Relaxed surfaces of Sc4FeAl3 (P4/mmm)

Miller indices refer to the conventional cell with roughly a = 3.2 Å, c = 14.0 Å. A slab's termination, or an adsorbate's site, needn't be the most stable one. Unless it was free, the lattice is the bulk crystal's, which may come from another functional.

A (001) slab (3 Al, 1 Fe and 4 Sc atoms, net moment 0.8 μB), relaxed in r2SCAN with the first 3 atoms held:
8
Lattice="3.3023 0 0 0 3.3023 0 0 0 26.748" pbc="T T F"
Al 1.651 1.651 12.186
Sc 0 0 13.967
Al 1.651 1.651 15.742
Sc 0 0 7.459
Fe 1.651 1.651 8.914
Sc 0 0 10.421
Sc 0 0 17.512
Al 1.651 1.651 19.097

A (104) slab (15 Al, 5 Fe and 20 Sc atoms, net moment 7 μB), relaxed in r2SCAN with the first 8 atoms held:
40
Lattice="3.3023 0 0 0 18.9642 0 0 0 24.6739" pbc="T T F"
Sc 0 15.432 12.189
Al 1.651 17.844 12.23
Sc 0 1.308 12.285
Al 1.651 3.732 12.337
Fe 1.651 13.214 12.337
Sc 0 6.156 12.389
Al 1.651 8.583 12.444
Sc 0 10.996 12.485
Sc 0 0.464 7.228
Sc 0 5.47 7.415
Al 1.651 2.937 7.531
Sc 0 10.387 7.547
Sc 0 15.347 7.459
Al 1.651 7.844 7.648
Al 1.651 12.759 7.696
Fe 1.651 17.391 8.027
Al 1.651 1.074 9.632
Fe 1.651 15.548 9.662
Sc 0 3.501 9.94
Al 1.651 5.987 9.854
Sc 0 17.678 9.944
Sc 0 8.425 10.049
Al 1.651 10.901 9.972
Sc 0 13.311 10.095
Sc 0 13.116 14.579
Sc 0 18.003 14.625
Sc 0 3.962 14.733
Sc 0 8.75 14.73
Al 1.651 15.526 14.702
Al 1.651 1.476 14.82
Al 1.651 6.389 15.042
Fe 1.651 10.88 15.012
Fe 1.651 9.036 16.647
Al 1.651 13.669 16.978
Al 1.651 18.583 17.025
Al 1.651 4.526 17.143
Sc 0 16.041 17.127
Sc 0 11.081 17.215
Sc 0 1.993 17.259
Sc 0 7 17.446

A (103) slab (24 Al, 8 Fe and 32 Sc atoms, net moment 9.9 μB), relaxed in r2SCAN with the first 22 atoms held:
64
Lattice="3.3023 0 0 0 33.6634 0 0 0 25.5788" pbc="T T F"
Sc 0 12.204 10.996
Sc 0 29.036 10.996
Fe 1.651 10.029 11.455
Fe 1.651 26.861 11.455
Sc 0 7.854 11.913
Sc 0 24.685 11.913
Al 1.651 5.46 12.213
Al 1.651 22.291 12.213
Sc 0 3.048 12.5
Sc 0 19.88 12.5
Al 1.651 0.641 12.789
Al 1.651 17.473 12.789
Sc 0 15.066 13.079
Sc 0 31.897 13.079
Al 1.651 12.654 13.366
Al 1.651 29.486 13.366
Sc 0 10.26 13.665
Sc 0 27.092 13.665
Fe 1.651 8.085 14.124
Fe 1.651 24.917 14.124
Sc 0 5.91 14.583
Sc 0 22.742 14.583
Sc 0 1.84 7.668
Al 1.651 4.177 7.656
Sc 0 18.689 7.89
Sc 0 13.827 8.081
Al 1.651 16.279 8.12
Sc 0 30.642 8.087
Al 1.651 33.073 8.143
Fe 1.651 12.003 9.011
Fe 1.651 28.808 9.015
Sc 0 9.787 9.143
Sc 0 26.604 9.147
Al 1.651 7.331 9.464
Al 1.651 24.174 9.55
Sc 0 21.83 9.696
Sc 0 5 9.84
Al 1.651 2.58 10.042
Al 1.651 19.432 10.129
Sc 0 0.132 10.464
Al 1.651 14.521 10.453
Sc 0 16.964 10.471
Al 1.651 31.355 10.452
Sc 0 1.15 15.107
Al 1.651 3.593 15.126
Sc 0 17.982 15.114
Al 1.651 20.422 15.127
Al 1.651 32.345 15.449
Al 1.651 15.534 15.537
Sc 0 13.114 15.738
Sc 0 29.947 15.883
Al 1.651 27.603 16.029
Al 1.651 10.783 16.115
Sc 0 8.327 16.435
Sc 0 25.174 16.431
Fe 1.651 6.111 16.568
Fe 1.651 22.969 16.564
Al 1.651 18.704 17.436
Al 1.651 1.835 17.458
Sc 0 4.287 17.498
Sc 0 21.135 17.491
Sc 0 33.088 17.689
Al 1.651 13.937 17.923
Sc 0 16.274 17.911
